Relaxed structures: InSnO3Br

In InSnO3Br, one Sn atom in 4 was replaced by Ga, Sb or Bi. All runs used one cell of 24 atoms, in which the atoms and the lattice relaxed.

Ga substituting for Sn in InSnO3Br (Pmmm), 1 in 4, relaxed in PBEsol (VASP):
{"group": "Fmmm", "cell": {"a": 8.0, "b": 13.098, "c": 14.269}, "sites": [["Br", "8e", 0.25, 0.25, 0], ["Br", "8f", 0.25, 0.25, 0.25], ["Ga", "4a", 0, 0, 0], ["In", "16m", 0, 0.2483, 0.1245], ["O", "8d", 0.25, 0, 0.25], ["O", "8g", 0.2441, 0, 0], ["O", "16m", 0, 0.0963, 0.1229], ["O", "16m", 0, 0.0983, 0.3748], ["Sn", "4b", 0, 0, 0.5], ["Sn", "8i", 0, 0, 0.2462]]}

Sb substituting for Sn in InSnO3Br (Pmmm), 1 in 4, relaxed in PBEsol (VASP):
{"group": "Fmmm", "cell": {"a": 8.033, "b": 13.257, "c": 14.321}, "sites": [["Br", "8e", 0.25, 0.25, 0], ["Br", "8f", 0.25, 0.25, 0.25], ["In", "16m", 0, 0.2497, 0.1243], ["O", "8d", 0.25, 0, 0.25], ["O", "8g", 0.2426, 0, 0], ["O", "16m", 0, 0.0968, 0.1206], ["O", "16m", 0, 0.0979, 0.3771], ["Sb", "4a", 0, 0, 0], ["Sn", "4b", 0, 0, 0.5], ["Sn", "8i", 0, 0, 0.2515]]}

Bi substituting for Sn in InSnO3Br (Pmmm), 1 in 4, relaxed in PBEsol (VASP):
{"group": "Fmmm", "cell": {"a": 8.225, "b": 13.225, "c": 14.646}, "sites": [["Bi", "4a", 0, 0, 0], ["Br", "8e", 0.25, 0.25, 0], ["Br", "8f", 0.25, 0.25, 0.25], ["In", "16m", 0, 0.2483, 0.3713], ["O", "8d", 0.25, 0, 0.25], ["O", "8g", 0.2348, 0, 0.5], ["O", "16m", 0, 0.0977, 0.3725], ["O", "16m", 0, 0.1013, 0.1373], ["Sn", "4b", 0, 0, 0.5], ["Sn", "8i", 0, 0, 0.2535]]}
